Relaxed structures from a DFT study of a vacancy of N at the 180° domain wall on (11-20) in wurtzite AlN

They can include metastable forms and reference structures, such as a clean host or a free molecule. Learned potentials proposed many of the starting structures, and made any amorphous part.

The defect with the wall at one place (Al120N119, charge +1), relaxed in r2SCAN+rVV10:
239
Lattice="9.9454 0 0 0 10.7515 0 -0.0003 2.6871 23.3518" pbc="T T T"
N 2.796 2.965 0.817
Al 4.711 2.977 0.821
N 7.769 2.965 0.818
Al 9.684 2.977 0.821
N 0.31 4.741 0.817
Al 2.225 4.729 0.821
N 5.282 4.741 0.817
Al 7.198 4.729 0.821
N 2.796 8.341 0.817
N 7.769 8.341 0.817
Al 4.711 8.353 0.821
Al 9.684 8.353 0.821
N 0.31 10.117 0.816
Al 2.225 10.105 0.82
N 5.282 10.117 0.817
Al 7.198 10.105 0.82
N 2.808 0.273 2.349
Al 4.699 0.272 2.341
N 7.781 0.273 2.349
Al 9.671 0.271 2.341
Al 2.213 2.059 2.342
Al 7.185 2.059 2.342
Al 4.699 5.648 2.342
Al 9.672 5.647 2.342
Al 2.212 7.435 2.342
N 5.294 7.433 2.349
Al 7.185 7.434 2.342
N 0.322 2.057 2.351
N 5.295 2.058 2.35
N 2.808 5.649 2.35
N 7.781 5.649 2.35
N 0.322 7.433 2.35
N 2.805 2.957 3.901
Al 4.703 2.958 3.897
N 7.778 2.956 3.903
Al 9.676 2.958 3.897
N 0.319 4.749 3.902
Al 2.217 4.749 3.898
N 5.291 4.75 3.9
Al 7.189 4.748 3.897
N 2.805 8.332 3.901
Al 4.702 8.333 3.897
N 7.778 8.332 3.9
Al 9.675 8.333 3.897
N 0.319 10.125 3.9
Al 2.216 10.124 3.897
N 5.291 10.126 3.9
Al 7.189 10.124 3.896
Al 2.219 2.061 5.447
Al 7.19 2.061 5.447
Al 4.704 5.645 5.446
Al 9.677 5.645 5.447
Al 2.218 7.438 5.447
Al 7.19 7.436 5.446
Al 4.703 11.02 5.446
Al 9.676 11.019 5.446
N 0.32 2.06 5.457
N 5.293 2.061 5.455
N 2.805 5.645 5.455
N 7.779 5.644 5.455
N 0.319 7.436 5.455
N 5.292 7.437 5.453
N 2.805 11.022 5.454
N 7.779 11.021 5.453
N 2.805 2.957 7.009
Al 4.704 2.96 6.995
N 7.781 2.956 7.013
Al 9.677 2.962 6.992
N 0.321 4.75 7.011
N 5.292 4.75 7.006
Al 7.188 4.749 6.996
Al 2.219 4.751 6.998
N 2.804 8.333 7.007
Al 4.702 8.332 6.996
N 7.778 8.33 7.007
Al 9.675 8.332 6.997
N 0.319 10.125 7.008
Al 2.218 10.124 6.997
N 5.29 10.126 7.007
Al 7.186 10.12 6.991
Al 7.186 2.049 8.544
Al 9.666 11.018 8.546
N 0.325 2.053 8.565
Al 2.221 2.059 8.553
N 5.301 2.059 8.559
Al 4.7 5.649 8.553
N 7.786 5.643 8.559
N 2.808 5.651 8.56
Al 9.674 5.651 8.553
N 0.323 7.435 8.562
Al 2.214 7.44 8.557
N 5.293 7.433 8.556
Al 7.184 7.432 8.553
N 2.808 11.027 8.558
Al 4.699 11.022 8.553
N 7.78 11.023 8.552
N 2.795 2.966 10.091
Al 4.708 2.982 10.069
N 7.8 2.954 10.11
Al 9.683 2.987 10.051
N 0.311 4.731 10.097
Al 2.233 4.734 10.081
N 5.293 4.736 10.085
Al 7.202 4.742 10.082
N 7.768 8.338 10.085
N 2.79 8.353 10.09
Al 4.708 8.352 10.077
Al 9.679 8.354 10.081
N 0.295 10.134 10.093
Al 2.216 10.114 10.078
N 5.285 10.117 10.087
Al 7.197 10.094 10.064
Al 2.919 2.046 11.72
Al 7.728 2.047 11.712
N 4.843 2.055 11.711
Al 0.415 5.675 11.721
N 2.325 5.659 11.715
Al 5.381 5.668 11.72
N 7.299 5.654 11.718
Al 2.896 7.425 11.722
N 4.81 7.429 11.714
Al 7.866 7.421 11.722
N 9.782 7.433 11.717
Al 5.378 11.026 11.718
N 7.318 11.022 11.708
Al 0.386 11.052 11.721
N 2.297 11.056 11.72
N 2.304 2.958 13.233
N 7.298 2.963 13.249
N 4.799 4.744 13.246
N 9.77 4.735 13.234
Al 2.909 4.758 13.242
Al 7.879 4.758 13.246
Al 0.423 8.339 13.242
N 2.31 8.345 13.245
Al 5.391 8.334 13.245
N 7.283 8.34 13.246
Al 2.901 10.128 13.248
N 4.794 10.125 13.241
N 9.766 10.139 13.245
Al 0.429 2.974 13.275
Al 5.387 2.966 13.257
Al 7.878 10.119 13.256
Al 2.905 2.058 14.808
N 4.801 2.064 14.793
Al 7.873 2.054 14.812
N 9.772 2.058 14.783
N 2.314 5.645 14.791
Al 5.39 5.649 14.806
N 7.29 5.644 14.794
Al 0.42 5.651 14.806
Al 2.904 7.441 14.803
N 4.801 7.439 14.794
Al 7.875 7.439 14.804
N 9.774 7.44 14.789
Al 0.423 11.017 14.81
N 2.315 11.023 14.797
Al 5.386 11.02 14.805
N 7.284 11.021 14.795
N 2.314 2.958 16.343
N 7.289 2.957 16.345
N 4.802 4.75 16.347
N 9.774 4.749 16.343
N 2.314 8.333 16.347
N 7.287 8.333 16.348
N 4.801 10.125 16.347
N 9.772 10.125 16.346
Al 0.419 2.961 16.358
Al 5.389 2.959 16.357
Al 2.904 4.752 16.354
Al 7.875 4.751 16.355
Al 0.416 8.332 16.354
Al 5.389 8.332 16.355
Al 2.904 10.123 16.357
Al 7.873 10.123 16.357
Al 2.903 2.061 17.907
N 4.801 2.061 17.899
Al 7.875 2.061 17.908
N 9.773 2.061 17.895
Al 0.417 5.646 17.907
N 2.314 5.645 17.898
Al 5.389 5.646 17.908
N 7.288 5.645 17.899
Al 2.903 7.437 17.907
N 4.801 7.437 17.9
Al 7.875 7.437 17.907
N 9.773 7.436 17.898
Al 0.417 11.019 17.907
N 2.314 11.021 17.9
Al 5.389 11.02 17.907
N 7.287 11.021 17.9
Al 0.418 2.958 19.455
N 2.315 2.956 19.451
Al 5.39 2.958 19.456
N 7.288 2.956 19.452
Al 2.904 4.748 19.455
N 4.802 4.75 19.453
Al 7.877 4.748 19.456
N 9.774 4.749 19.451
Al 0.418 8.333 19.456
N 2.315 8.332 19.453
Al 5.39 8.333 19.456
N 7.288 8.332 19.453
Al 2.904 10.124 19.456
N 4.802 10.125 19.453
Al 7.876 10.124 19.457
N 9.774 10.125 19.452
Al 0.422 5.647 21.011
N 2.312 5.648 21.003
Al 5.394 5.647 21.012
N 7.285 5.648 21.004
Al 2.908 7.434 21.011
N 4.799 7.433 21.004
Al 7.88 7.434 21.012
N 9.771 7.433 21.003
Al 0.422 11.023 21.011
N 2.312 11.024 21.003
Al 5.394 11.023 21.012
N 7.285 11.024 21.004
Al 2.908 12.81 21.011
N 4.798 12.809 21.003
Al 7.88 12.81 21.011
N 9.771 12.809 21.002
Al 0.409 2.977 22.532
N 2.324 2.965 22.536
Al 5.381 2.977 22.532
N 7.297 2.965 22.536
Al 2.895 4.729 22.532
N 4.811 4.74 22.536
Al 7.868 4.729 22.533
N 9.783 4.74 22.536
N 2.324 8.34 22.536
N 7.297 8.341 22.537
Al 0.409 8.352 22.532
Al 5.382 8.352 22.533
Al 2.895 10.104 22.532
N 4.81 10.116 22.536
Al 7.868 10.104 22.533
N 9.783 10.116 22.536

The defect with the wall at one place (Al120N119, charge +1), relaxed in r2SCAN+rVV10:
239
Lattice="9.9454 0 0 0 10.7515 0 -0.0003 2.6871 23.3518" pbc="T T T"
N 2.802 2.966 0.819
Al 4.717 2.977 0.823
N 7.775 2.966 0.819
Al 9.69 2.977 0.823
N 0.315 4.741 0.82
Al 2.231 4.729 0.823
N 5.288 4.741 0.819
Al 7.203 4.729 0.823
N 2.802 8.341 0.819
N 7.774 8.341 0.819
Al 4.717 8.353 0.823
Al 9.69 8.353 0.823
N 0.315 10.117 0.819
Al 2.231 10.105 0.822
N 5.288 10.117 0.819
Al 7.203 10.105 0.822
Al 4.705 0.272 2.343
Al 9.677 0.272 2.343
Al 2.218 2.059 2.343
Al 7.191 2.059 2.344
Al 4.705 5.648 2.344
Al 9.677 5.647 2.344
Al 2.218 7.435 2.344
Al 7.191 7.435 2.344
N 2.814 0.273 2.351
N 7.787 0.273 2.351
N 0.328 2.057 2.353
N 5.3 2.058 2.352
N 2.814 5.649 2.352
N 7.787 5.649 2.352
N 0.328 7.433 2.352
N 5.3 7.433 2.351
N 2.811 2.957 3.902
Al 4.709 2.958 3.898
N 7.784 2.957 3.904
Al 9.681 2.958 3.9
N 0.325 4.749 3.904
Al 2.222 4.749 3.899
N 5.297 4.75 3.902
Al 7.195 4.749 3.899
N 2.811 8.332 3.902
Al 4.709 8.334 3.899
N 7.784 8.333 3.902
Al 9.681 8.333 3.899
N 0.325 10.126 3.902
Al 2.223 10.124 3.898
N 5.297 10.126 3.902
Al 7.195 10.124 3.898
Al 2.224 2.061 5.447
Al 7.196 2.061 5.448
Al 4.71 5.646 5.447
Al 9.682 5.646 5.448
Al 2.224 7.437 5.448
Al 7.196 7.438 5.448
Al 4.71 11.021 5.447
Al 9.682 11.02 5.447
N 0.326 2.061 5.46
N 5.298 2.062 5.456
N 2.811 5.645 5.455
N 7.785 5.645 5.457
N 0.326 7.437 5.457
N 5.298 7.437 5.455
N 2.812 11.022 5.455
N 7.785 11.022 5.455
N 2.81 2.957 7.009
Al 4.71 2.959 6.997
N 7.785 2.959 7.012
Al 9.68 2.962 6.997
N 0.325 4.749 7.012
Al 2.224 4.751 7
N 5.297 4.75 7.008
Al 7.195 4.752 7.001
N 2.812 8.333 7.007
Al 4.71 8.333 7
N 7.785 8.333 7.008
Al 9.683 8.332 7.001
N 0.327 10.126 7.009
Al 2.226 10.124 6.998
N 5.298 10.126 7.008
Al 7.195 10.123 6.997
Al 2.226 2.054 8.543
Al 7.194 2.058 8.547
Al 4.709 5.649 8.549
Al 9.679 5.651 8.549
Al 9.676 11.017 8.545
N 0.327 2.058 8.573
N 5.298 2.064 8.561
N 2.809 5.644 8.561
N 7.785 5.645 8.563
N 0.325 7.441 8.566
Al 2.224 7.439 8.551
N 5.298 7.439 8.56
Al 7.195 7.441 8.552
N 2.815 11.021 8.56
Al 4.713 11.02 8.55
N 7.783 11.023 8.557
N 2.802 2.963 10.106
Al 4.712 2.966 10.098
N 7.794 2.958 10.122
Al 9.669 2.973 10.081
N 0.329 4.735 10.121
N 5.3 4.745 10.109
Al 2.22 4.759 10.109
Al 7.189 4.758 10.113
N 2.816 8.34 10.109
Al 4.708 8.334 10.11
N 7.789 8.345 10.11
Al 9.676 8.34 10.113
N 0.332 10.14 10.111
Al 2.221 10.119 10.099
N 5.305 10.125 10.114
Al 7.198 10.128 10.107
Al 2.372 2.047 11.643
Al 7.18 2.046 11.636
N 5.255 2.055 11.645
N 2.8 5.654 11.638
Al 4.717 5.668 11.635
N 7.774 5.659 11.64
Al 9.684 5.675 11.634
N 0.317 7.433 11.638
Al 2.233 7.421 11.633
N 5.289 7.429 11.641
Al 7.203 7.425 11.634
N 2.781 11.022 11.646
Al 4.721 11.026 11.637
N 7.801 11.056 11.635
Al 9.712 11.053 11.634
N 2.299 2.954 13.246
Al 0.415 2.986 13.304
Al 5.39 2.983 13.287
N 7.302 2.966 13.264
Al 2.896 4.742 13.273
N 4.806 4.736 13.271
Al 7.865 4.734 13.274
N 9.788 4.731 13.258
N 2.331 8.338 13.271
Al 0.419 8.355 13.275
Al 5.391 8.352 13.279
N 7.309 8.354 13.265
Al 2.902 10.094 13.291
N 4.813 10.117 13.268
Al 7.882 10.114 13.277
N 9.803 10.135 13.262
Al 2.912 2.049 14.812
N 4.797 2.059 14.796
Al 7.877 2.059 14.803
N 9.773 2.053 14.79
N 2.313 5.643 14.797
Al 5.398 5.648 14.803
Al 0.424 5.651 14.803
N 7.29 5.651 14.796
Al 2.914 7.432 14.803
N 4.805 7.433 14.799
Al 7.884 7.44 14.799
N 9.776 7.435 14.794
Al 0.432 11.018 14.81
N 2.319 11.023 14.804
Al 5.399 11.021 14.803
N 7.29 11.027 14.797
N 2.317 2.956 16.342
N 7.293 2.957 16.346
N 4.806 4.75 16.349
N 9.777 4.75 16.345
N 2.321 8.33 16.349
N 7.294 8.332 16.348
N 4.808 10.125 16.349
N 9.779 10.124 16.348
Al 0.421 2.961 16.363
Al 5.394 2.959 16.36
Al 2.91 4.749 16.359
Al 7.878 4.751 16.357
Al 0.423 8.331 16.358
Al 5.397 8.332 16.359
Al 2.912 10.12 16.364
Al 7.88 10.123 16.359
Al 2.908 2.06 17.909
N 4.805 2.061 17.901
Al 7.879 2.061 17.909
N 9.778 2.06 17.898
Al 0.421 5.645 17.909
N 2.319 5.644 17.901
Al 5.394 5.645 17.91
N 7.292 5.645 17.901
Al 2.908 7.436 17.91
N 4.806 7.436 17.903
Al 7.88 7.437 17.908
N 9.779 7.436 17.901
Al 0.421 11.018 17.91
N 2.319 11.02 17.902
Al 5.395 11.02 17.91
N 7.293 11.021 17.902
Al 0.422 2.957 19.458
N 2.32 2.956 19.453
Al 5.395 2.957 19.458
N 7.293 2.956 19.454
Al 2.909 4.748 19.458
N 4.807 4.749 19.455
Al 7.881 4.748 19.458
N 9.779 4.748 19.454
Al 0.423 8.332 19.458
N 2.32 8.332 19.455
Al 5.396 8.333 19.459
N 7.293 8.332 19.455
Al 2.909 10.123 19.46
N 4.807 10.125 19.455
Al 7.882 10.123 19.459
N 9.779 10.124 19.455
Al 0.426 5.647 21.013
N 2.317 5.648 21.005
Al 5.4 5.647 21.014
N 7.29 5.648 21.006
Al 2.913 7.434 21.014
N 4.804 7.433 21.006
Al 7.886 7.434 21.014
N 9.776 7.432 21.006
Al 0.427 11.022 21.014
N 2.317 11.024 21.006
Al 5.4 11.023 21.014
N 7.29 11.024 21.006
Al 2.913 12.809 21.013
N 4.803 12.808 21.005
Al 7.885 12.81 21.013
N 9.776 12.808 21.004
Al 0.414 2.976 22.534
N 2.329 2.965 22.537
Al 5.387 2.976 22.534
N 7.302 2.965 22.538
Al 2.901 4.728 22.535
N 4.816 4.74 22.538
Al 7.873 4.729 22.535
N 9.788 4.74 22.538
N 2.329 8.34 22.538
N 7.302 8.341 22.539
Al 0.414 8.352 22.535
Al 5.387 8.352 22.535
Al 2.901 10.104 22.535
N 4.816 10.116 22.538
Al 7.873 10.104 22.535
N 9.788 10.116 22.538

The defect with the wall at one place (Al120N119, charge +1), relaxed in r2SCAN+rVV10:
239
Lattice="9.9454 0 0 0 10.7515 0 -0.0003 2.6871 23.3518" pbc="T T T"
N 2.802 2.965 0.819
Al 4.718 2.978 0.823
N 7.775 2.965 0.819
Al 9.69 2.977 0.823
N 0.316 4.741 0.82
Al 2.231 4.729 0.823
N 5.289 4.741 0.819
Al 7.204 4.729 0.823
N 2.802 8.341 0.819
N 7.775 8.341 0.819
Al 4.718 8.353 0.823
Al 9.69 8.353 0.823
N 0.316 10.117 0.819
Al 2.231 10.105 0.823
N 5.289 10.117 0.819
Al 7.204 10.105 0.822
Al 4.704 0.272 2.343
Al 9.676 0.272 2.343
Al 2.217 2.059 2.343
Al 7.19 2.059 2.344
Al 4.704 5.648 2.343
Al 9.676 5.648 2.344
Al 2.217 7.434 2.344
Al 7.19 7.434 2.344
N 2.813 0.273 2.352
N 7.786 0.273 2.352
N 0.327 2.057 2.353
N 5.299 2.058 2.352
N 2.813 5.649 2.352
N 7.786 5.649 2.352
N 0.327 7.433 2.352
N 5.299 7.434 2.352
N 2.808 2.957 3.903
Al 4.706 2.959 3.899
N 7.782 2.957 3.903
Al 9.679 2.958 3.898
N 0.322 4.75 3.903
Al 2.22 4.749 3.899
Al 7.192 4.749 3.899
N 5.295 4.75 3.902
N 2.809 8.333 3.902
Al 4.707 8.334 3.899
N 7.782 8.333 3.902
Al 9.679 8.334 3.899
N 0.323 10.126 3.902
Al 2.22 10.124 3.898
N 5.295 10.126 3.902
Al 7.192 10.124 3.898
Al 2.221 2.061 5.447
Al 7.191 2.061 5.447
Al 4.706 5.646 5.447
Al 9.679 5.647 5.447
Al 2.221 7.438 5.448
Al 7.192 7.438 5.448
Al 4.706 11.021 5.447
Al 9.678 11.02 5.447
N 0.322 2.061 5.458
N 5.294 2.062 5.457
N 2.808 5.645 5.456
N 7.781 5.645 5.456
N 0.322 7.437 5.456
N 5.295 7.437 5.455
N 2.808 11.022 5.455
N 7.781 11.022 5.455
N 2.805 2.958 7.01
Al 4.704 2.96 6.998
N 7.78 2.958 7.011
Al 9.675 2.962 6.991
N 0.32 4.75 7.011
Al 2.219 4.751 7
N 5.293 4.75 7.008
Al 7.189 4.752 7
N 2.808 8.334 7.007
Al 4.705 8.333 7
N 7.781 8.334 7.008
Al 9.678 8.334 6.998
N 0.321 10.127 7.009
Al 2.22 10.124 6.997
N 5.293 10.126 7.008
Al 7.19 10.123 6.996
Al 2.221 2.057 8.546
Al 7.184 2.058 8.546
Al 9.675 5.655 8.547
Al 9.67 11.018 8.546
N 0.321 2.059 8.567
N 5.288 2.064 8.563
N 2.805 5.645 8.561
Al 4.705 5.647 8.551
N 7.78 5.646 8.562
N 0.322 7.442 8.562
Al 2.222 7.44 8.553
N 5.293 7.438 8.56
Al 7.19 7.441 8.553
N 2.806 11.022 8.558
Al 4.705 11.02 8.551
N 7.777 11.023 8.558
N 2.784 2.955 10.116
Al 4.704 2.961 10.103
N 7.785 2.954 10.116
Al 9.657 2.993 10.051
N 0.322 4.749 10.118
N 5.289 4.747 10.11
Al 2.222 4.761 10.107
Al 7.184 4.76 10.106
N 2.806 8.336 10.111
Al 4.705 8.332 10.106
N 7.78 8.339 10.111
Al 9.675 8.332 10.106
N 0.322 10.142 10.113
Al 2.222 10.122 10.096
N 5.29 10.13 10.114
Al 7.186 10.125 10.098
Al 2.274 2.059 11.667
N 5.287 2.059 11.661
Al 7.178 2.062 11.664
N 2.814 5.651 11.659
Al 4.705 5.65 11.665
N 7.783 5.652 11.658
Al 9.669 5.659 11.665
N 0.327 7.439 11.658
Al 2.219 7.439 11.665
N 5.298 7.434 11.659
Al 7.187 7.441 11.664
N 2.793 11.028 11.66
Al 4.703 11.02 11.664
N 7.795 11.039 11.659
Al 9.665 10.981 11.666
N 2.774 2.959 13.195
Al 4.713 2.977 13.194
N 7.8 2.962 13.174
Al 9.699 2.993 13.213
N 0.323 4.739 13.177
Al 2.237 4.742 13.188
N 5.287 4.734 13.19
Al 7.204 4.734 13.185
N 2.801 8.342 13.191
N 7.778 8.347 13.188
Al 4.718 8.351 13.189
Al 9.69 8.351 13.19
N 0.319 10.129 13.19
Al 2.236 10.101 13.199
N 5.286 10.121 13.187
Al 7.2 10.105 13.194
Al 2.902 2.034 14.845
Al 7.878 2.036 14.831
N 4.814 2.055 14.817
N 9.801 2.051 14.813
Al 0.421 5.667 14.835
N 2.333 5.651 14.819
Al 5.393 5.665 14.833
N 7.309 5.651 14.815
Al 2.907 7.417 14.834
N 4.821 7.428 14.819
Al 7.876 7.418 14.83
N 9.794 7.429 14.817
Al 0.424 11.037 14.842
N 2.334 11.025 14.825
Al 5.388 11.041 14.834
N 7.305 11.03 14.819
N 7.297 2.959 16.345
N 9.781 4.744 16.348
Al 0.436 2.963 16.36
N 2.322 2.961 16.355
Al 5.404 2.961 16.355
Al 2.92 4.747 16.356
N 4.81 4.745 16.352
Al 7.89 4.747 16.352
Al 0.432 8.333 16.356
N 2.322 8.335 16.353
Al 5.404 8.334 16.354
N 7.295 8.335 16.351
Al 2.92 10.118 16.36
N 4.809 10.121 16.352
Al 7.888 10.12 16.355
N 9.78 10.12 16.352
N 4.813 2.061 17.9
N 9.784 2.06 17.898
Al 0.428 5.645 17.912
N 2.325 5.643 17.902
Al 5.401 5.645 17.912
N 7.298 5.643 17.9
Al 2.914 7.435 17.913
N 4.812 7.436 17.902
Al 7.886 7.436 17.911
N 9.784 7.436 17.901
Al 0.428 11.019 17.913
N 2.325 11.02 17.903
Al 5.401 11.02 17.912
N 7.298 11.02 17.901
Al 2.915 12.811 17.915
Al 7.886 12.811 17.91
Al 0.427 2.956 19.458
N 2.325 2.956 19.456
Al 5.4 2.957 19.458
N 7.298 2.956 19.454
Al 2.913 4.748 19.459
N 4.811 4.748 19.456
Al 7.886 4.748 19.457
N 9.784 4.748 19.455
Al 0.427 8.332 19.459
N 2.325 8.331 19.456
Al 5.4 8.332 19.458
N 7.298 8.331 19.455
Al 2.913 10.123 19.46
N 4.811 10.124 19.456
Al 7.886 10.123 19.458
N 9.784 10.124 19.456
Al 0.43 5.646 21.014
N 2.32 5.648 21.006
Al 5.403 5.647 21.014
N 7.293 5.647 21.005
Al 2.916 7.433 21.015
N 4.807 7.432 21.006
Al 7.889 7.433 21.014
N 9.779 7.432 21.006
Al 0.43 11.022 21.015
N 2.32 11.024 21.007
Al 5.403 11.022 21.014
N 7.293 11.024 21.006
Al 2.916 12.809 21.015
N 4.807 12.808 21.005
Al 7.889 12.809 21.013
N 9.779 12.808 21.005
Al 0.416 2.976 22.534
N 2.331 2.964 22.539
Al 5.389 2.977 22.534
N 7.304 2.964 22.538
Al 2.903 4.728 22.535
N 4.818 4.74 22.539
Al 7.875 4.728 22.534
N 9.79 4.74 22.539
N 2.331 8.34 22.539
N 7.304 8.34 22.539
Al 0.416 8.352 22.535
Al 5.389 8.352 22.535
Al 2.902 10.104 22.535
N 4.818 10.116 22.539
Al 7.875 10.104 22.535
N 9.79 10.116 22.539

The defect with the wall at one place (Al120N119, charge +1), relaxed in r2SCAN+rVV10:
239
Lattice="9.9454 0 0 0 10.7515 0 -0.0003 2.6871 23.3518" pbc="T T T"
N 2.803 2.965 0.819
Al 4.718 2.977 0.823
N 7.776 2.965 0.82
Al 9.691 2.977 0.823
N 0.317 4.741 0.819
Al 2.232 4.729 0.823
N 5.29 4.741 0.819
Al 7.205 4.729 0.823
N 2.803 8.341 0.819
N 7.776 8.341 0.819
Al 4.718 8.353 0.823
Al 9.691 8.353 0.823
N 0.317 10.117 0.819
Al 2.232 10.104 0.822
N 5.29 10.117 0.819
Al 7.205 10.104 0.823
Al 4.704 0.272 2.343
Al 9.677 0.271 2.343
Al 2.218 2.058 2.343
Al 7.191 2.058 2.344
Al 4.704 5.648 2.343
Al 9.677 5.647 2.344
Al 2.218 7.434 2.343
Al 7.191 7.434 2.344
N 2.814 0.273 2.351
N 7.786 0.273 2.352
N 0.327 2.057 2.353
N 5.3 2.057 2.352
N 2.814 5.648 2.352
N 7.786 5.648 2.352
N 0.327 7.433 2.352
N 5.3 7.433 2.352
N 2.809 2.956 3.902
Al 4.707 2.958 3.898
N 7.782 2.956 3.903
Al 9.679 2.958 3.899
N 0.323 4.749 3.903
Al 2.221 4.748 3.898
N 5.295 4.75 3.902
Al 7.193 4.748 3.899
N 2.809 8.332 3.902
Al 4.707 8.333 3.898
N 7.782 8.332 3.902
Al 9.68 8.333 3.898
N 0.323 10.125 3.902
Al 2.221 10.123 3.897
N 5.295 10.125 3.902
Al 7.193 10.124 3.898
Al 2.221 2.061 5.446
Al 7.192 2.061 5.447
Al 4.706 5.646 5.447
Al 9.679 5.645 5.447
Al 2.221 7.437 5.447
Al 7.193 7.437 5.447
Al 4.706 11.02 5.447
Al 9.679 11.019 5.446
N 0.322 2.06 5.459
N 5.295 2.061 5.456
N 2.808 5.645 5.455
N 7.782 5.644 5.456
N 0.323 7.436 5.456
N 5.295 7.437 5.455
N 2.808 11.021 5.454
N 7.781 11.021 5.455
N 2.806 2.957 7.009
Al 4.705 2.959 6.997
N 7.78 2.957 7.011
Al 9.675 2.961 6.994
N 0.321 4.748 7.011
N 5.293 4.75 7.007
Al 2.22 4.75 6.999
Al 7.19 4.751 7
N 2.807 8.333 7.007
Al 4.705 8.332 6.999
N 7.781 8.332 7.008
Al 9.677 8.332 6.998
N 0.321 10.125 7.008
Al 2.22 10.123 6.996
N 5.293 10.125 7.007
Al 7.19 10.122 6.996
Al 2.221 2.056 8.544
Al 7.186 2.057 8.547
Al 9.674 5.651 8.547
Al 4.705 11.02 8.55
Al 9.67 11.017 8.545
N 0.321 2.057 8.569
N 5.29 2.064 8.561
N 2.805 5.645 8.56
Al 4.704 5.647 8.55
N 7.78 5.644 8.562
N 0.321 7.439 8.562
Al 2.22 7.439 8.551
N 5.292 7.438 8.559
Al 7.189 7.439 8.552
N 2.806 11.022 8.557
N 7.777 11.022 8.558
N 2.789 2.958 10.111
Al 4.706 2.961 10.102
N 7.787 2.954 10.119
Al 9.664 2.981 10.067
N 0.321 4.745 10.119
N 5.29 4.747 10.11
Al 2.221 4.761 10.108
Al 7.186 4.759 10.108
N 2.804 8.337 10.11
Al 4.704 8.331 10.106
N 7.779 8.338 10.11
Al 9.674 8.329 10.106
N 0.321 10.137 10.11
Al 2.221 10.123 10.097
N 5.29 10.128 10.112
Al 7.186 10.125 10.099
Al 2.292 2.062 11.659
N 5.28 2.063 11.661
Al 7.178 2.062 11.659
N 2.805 5.647 11.661
Al 4.704 5.65 11.659
N 7.777 5.648 11.661
Al 9.669 5.656 11.659
N 0.32 7.442 11.661
Al 2.219 7.441 11.659
N 5.291 7.439 11.661
Al 7.187 7.442 11.659
N 2.789 11.023 11.661
Al 4.706 11.017 11.659
N 7.788 11.033 11.661
Al 9.665 10.979 11.658
N 2.795 2.961 13.207
Al 4.704 2.964 13.222
N 7.79 2.958 13.202
N 0.326 4.744 13.201
N 5.295 4.744 13.21
Al 2.219 4.759 13.216
Al 7.183 4.758 13.216
N 2.81 8.34 13.209
Al 4.702 8.334 13.218
N 7.785 8.342 13.208
Al 9.672 8.333 13.218
N 0.326 10.134 13.207
Al 2.219 10.12 13.228
N 5.296 10.125 13.206
Al 7.185 10.122 13.225
Al 9.658 2.991 13.269
N 0.321 2.049 14.73
Al 2.237 2.036 14.75
Al 7.196 2.036 14.747
N 5.284 2.056 14.739
N 2.8 5.652 14.741
Al 4.717 5.668 14.744
N 7.777 5.653 14.737
Al 9.689 5.674 14.747
N 0.319 7.433 14.737
Al 2.235 7.419 14.743
N 5.288 7.43 14.74
Al 7.202 7.419 14.741
N 2.803 11.028 14.742
Al 4.718 11.039 14.744
N 7.774 11.03 14.741
Al 9.683 11.038 14.747
Al 0.422 2.982 16.39
N 2.333 2.964 16.37
Al 5.39 2.98 16.387
N 7.307 2.965 16.368
Al 2.905 4.73 16.385
N 4.819 4.742 16.372
Al 7.875 4.73 16.384
N 9.793 4.741 16.368
N 2.334 8.34 16.372
N 7.307 8.339 16.371
Al 0.42 8.353 16.385
Al 5.391 8.352 16.385
Al 2.908 10.102 16.387
N 4.822 10.117 16.372
Al 7.875 10.102 16.387
N 9.793 10.118 16.37
Al 0.431 5.648 17.907
N 2.322 5.648 17.904
Al 5.404 5.648 17.907
N 7.295 5.648 17.903
Al 2.918 7.434 17.907
N 4.809 7.433 17.905
Al 7.89 7.434 17.906
N 9.781 7.433 17.903
Al 0.432 11.022 17.907
N 2.323 11.024 17.904
Al 5.404 11.023 17.908
N 7.295 11.025 17.905
Al 2.919 12.809 17.908
N 4.809 12.809 17.904
Al 7.89 12.81 17.906
N 9.781 12.808 17.9
Al 0.429 2.958 19.46
N 2.326 2.955 19.454
Al 5.402 2.958 19.461
N 7.299 2.955 19.454
Al 2.915 4.747 19.461
N 4.813 4.75 19.455
Al 7.888 4.747 19.46
N 9.785 4.749 19.454
Al 0.429 8.333 19.46
N 2.326 8.331 19.455
Al 5.402 8.334 19.461
N 7.299 8.331 19.455
Al 2.915 10.123 19.461
N 4.813 10.126 19.455
Al 7.888 10.123 19.461
N 9.785 10.126 19.454
Al 0.431 5.646 21.014
N 2.321 5.648 21.006
Al 5.404 5.647 21.014
N 7.295 5.648 21.006
Al 2.917 7.434 21.014
N 4.808 7.432 21.006
Al 7.89 7.434 21.014
N 9.781 7.432 21.006
Al 0.431 11.022 21.014
N 2.321 11.024 21.006
Al 5.404 11.022 21.014
N 7.294 11.024 21.006
Al 2.917 12.809 21.014
N 4.808 12.808 21.006
Al 7.89 12.809 21.013
N 9.781 12.808 21.005
Al 0.417 2.976 22.535
N 2.332 2.964 22.538
Al 5.39 2.977 22.535
N 7.305 2.964 22.538
Al 2.904 4.728 22.535
N 4.819 4.74 22.539
Al 7.876 4.728 22.535
N 9.791 4.74 22.539
N 2.332 8.34 22.539
N 7.305 8.34 22.539
Al 0.417 8.352 22.535
Al 5.39 8.352 22.535
Al 2.904 10.104 22.535
N 4.819 10.116 22.539
Al 7.876 10.104 22.535
N 9.792 10.116 22.539
